Relaxed structures from a DFT study of a free-standing 0.45 nm thick (100) film of IrAl (Pm-3m); 3 atomic layers, both faces Al-terminated

They can include metastable forms, forms that only their symmetry keeps from distorting, and reference structures, such as a clean host or a free molecule. Many lattices were held, and may come from another functional.

A film (2 Al and 1 Ir atoms), relaxed in PBEsol:
3
Lattice="2.994 0 0 0 2.994 0 0 0 18" pbc="T T F"
Al 1.497 1.497 7.476
Ir 0 0 9
Al 1.497 1.497 10.524

A film (2 Al and 1 Ir atoms), relaxed in r2SCAN:
3
Lattice="2.994 0 0 0 2.994 0 0 0 18" pbc="T T F"
Al 1.497 1.497 7.48
Ir 0 0 9
Al 1.497 1.497 10.52
